Relaxed crystal structures

HfAu2 (I4/mmm), no spin, relaxed in r2SCAN:
{"group": "I4/mmm", "cell": {"a": 3.555, "c": 8.711}, "sites": [["Hf", "2a", 0, 0, 0], ["Au", "4e", 0, 0, 0.3327]]}

LiMgAuSn (F-43m), no spin, relaxed in r2SCAN:
{"group": "F-43m", "cell": {"a": 6.626}, "sites": [["Sn", "4a", 0, 0, 0], ["Mg", "4b", 0.5, 0.5, 0.5], ["Au", "4c", 0.25, 0.25, 0.25], ["Li", "4d", 0.75, 0.75, 0.75]]}

LuMgAu (P-62m), relaxed in r2SCAN:
{"group": "P-62m", "cell": {"a": 7.421, "c": 4.06}, "sites": [["Lu", "3g", 0.5888, 0, 0.5], ["Mg", "3f", 0.2475, 0, 0], ["Au", "2c", "1/3", "2/3", 0], ["Au", "1b", 0, 0, 0.5]]}

Y2AgAu (Fm-3m), relaxed in r2SCAN:
{"group": "Fm-3m", "cell": {"a": 7.201}, "sites": [["Au", "4a", 0, 0, 0], ["Ag", "4b", 0.5, 0.5, 0.5], ["Y", "8c", 0.25, 0.25, 0.25]]}

LuY4Ag2Au3 (R-3m), relaxed in r2SCAN:
{"group": "R-3m", "cell": {"a": 5.067, "c": 30.998}, "sites": [["Lu", "3a", 0, 0, 0], ["Ag", "6c", 0, 0, 0.0982], ["Y", "6c", 0, 0, 0.1996], ["Au", "6c", 0, 0, 0.2975], ["Y", "6c", 0, 0, 0.3975], ["Au", "3b", 0, 0, 0.5]]}

LuY3AgAu3 (R-3m), no spin, relaxed in r2SCAN:
{"group": "R-3m", "cell": {"a": 10.094, "c": 6.19}, "sites": [["Lu", "3a", 0, 0, 0], ["Ag", "3b", 0, 0, 0.5], ["Y", "9e", 0.5, 0, 0], ["Au", "9d", 0.5, 0, 0.5]]}

Lu2Y2AgAu3 (P-4m2), relaxed in r2SCAN:
{"group": "P-4m2", "cell": {"a": 5.021, "c": 7.103}, "sites": [["Ag", "1a", 0, 0, 0], ["Au", "1b", 0.5, 0.5, 0], ["Au", "1c", 0.5, 0.5, 0.5], ["Au", "1d", 0, 0, 0.5], ["Y", "2g", 0, 0.5, 0.2511], ["Lu", "2g", 0, 0.5, 0.7463]]}

Lu3Y2AgAu4 (R-3m), relaxed in r2SCAN:
{"group": "R-3m", "cell": {"a": 5.009, "c": 30.697}, "sites": [["Ag", "3a", 0, 0, 0], ["Lu", "6c", 0, 0, 0.1019], ["Au", "6c", 0, 0, 0.1983], ["Y", "6c", 0, 0, 0.2978], ["Au", "6c", 0, 0, 0.3991], ["Lu", "3b", 0, 0, 0.5]]}

Lu2Y2AgAu3 (I-4m2), relaxed in r2SCAN:
{"group": "I-4m2", "cell": {"a": 5.029, "c": 14.188}, "sites": [["Ag", "2a", 0, 0, 0], ["Au", "2b", 0, 0, 0.5], ["Au", "4e", 0, 0, 0.2419], ["Y", "4f", 0, 0.5, 0.1235], ["Lu", "4f", 0, 0.5, 0.6285]]}
